Relaxed structures: Fd-3m Si(100) on Fm-3m MgO(100)

5 cells of Si(100) on 8 of MgO(100), with [031] along [001]; the film is strained by −2.5% and −2.5% in the plane and +2.3% along its normal. The learned potential PET-MAD placed the film on the substrate, for up to three pairs of terminations. DFT then relaxed up to 6 Å on each side of the interface, with the rest of the substrate held and the rest of the film rigid, and the same atoms of each slab alone.

The strained slab of Fd-3m Si(100) alone (H10Si85), relaxed in r2SCAN+rVV10:
95
Lattice="5.9181 5.9181 0 -5.9181 5.9181 0 0 0 38.4" pbc="T T F"
Si 2.834 3.614 7.424
Si -4.674 4.785 7.427
Si 3.97 6.857 7.528
Si -1.223 3.092 8.095
Si 0.548 8.608 8.159
Si 0.969 3.361 8.855
Si -2.823 4.592 8.876
Si 5.614 5.846 8.894
Si 2.12 7.09 8.936
Si -1.651 8.33 8.86
Si 1.413 5.26 10.22
Si -2.098 6.427 10.19
Si 0.372 1.635 10.332
Si -0.984 10.07 10.34
Si 2.648 8.806 10.441
Si -0.348 5.845 11.644
Si -1.437 2.259 11.713
Si 3.145 4.676 11.7
Si -3.794 6.995 11.712
Si 0.809 9.415 11.718
Si 2.634 2.88 13.082
Si -0.917 4.064 13.082
Si -4.468 5.247 13.082
Si 3.817 6.431 13.082
Si 0.266 7.615 13.082
Si 0.858 3.472 14.47
Si -2.693 4.655 14.47
Si 5.593 5.839 14.47
Si 2.042 7.023 14.47
Si -1.509 8.206 14.47
Si 0.266 1.696 15.858
Si 1.45 5.247 15.858
Si -2.101 6.431 15.858
Si 2.634 8.798 15.858
Si -0.917 9.982 15.858
Si -1.509 2.288 17.247
Si 3.225 4.655 17.247
Si -0.325 5.839 17.247
Si -3.876 7.023 17.247
Si 0.858 9.39 17.247
Si 2.634 2.88 18.635
Si -0.917 4.064 18.635
Si -4.468 5.247 18.635
Si 3.817 6.431 18.635
Si 0.266 7.615 18.635
Si 0.858 3.472 20.024
Si -2.693 4.655 20.024
Si 5.593 5.839 20.024
Si 2.042 7.023 20.024
Si -1.509 8.206 20.024
Si 0.266 1.696 21.412
Si 1.45 5.247 21.412
Si -2.101 6.431 21.412
Si 2.634 8.798 21.412
Si -0.917 9.982 21.412
Si -1.509 2.288 22.801
Si 3.225 4.655 22.801
Si -0.325 5.839 22.801
Si -3.876 7.023 22.801
Si 0.858 9.39 22.801
Si 2.634 2.88 24.189
Si -0.917 4.064 24.189
Si -4.468 5.247 24.189
Si 3.817 6.431 24.189
Si 0.266 7.615 24.189
Si 0.859 3.472 25.573
Si -2.691 4.656 25.573
Si 5.594 5.84 25.573
Si 2.043 7.023 25.573
Si -1.508 8.207 25.573
Si 0.297 1.687 26.958
Si 1.481 5.238 26.958
Si -2.07 6.421 26.958
Si 2.664 8.788 26.958
Si -0.887 9.972 26.958
Si -1.475 2.281 28.34
Si 3.26 4.648 28.34
Si -0.291 5.832 28.34
Si -3.842 7.015 28.34
Si 0.892 9.382 28.34
Si 2.35 2.978 29.662
Si -1.201 4.162 29.662
Si -4.752 5.346 29.662
Si 3.534 6.529 29.662
Si -0.017 7.713 29.662
H 0.952 3.445 29.848
H -2.599 4.629 29.848
H 5.687 5.813 29.848
H 2.136 6.996 29.848
H -1.415 8.18 29.848
H -0.714 3.999 31.054
H -4.264 5.183 31.054
H 4.021 6.367 31.054
H 0.47 7.55 31.054
H -3.081 8.734 31.054
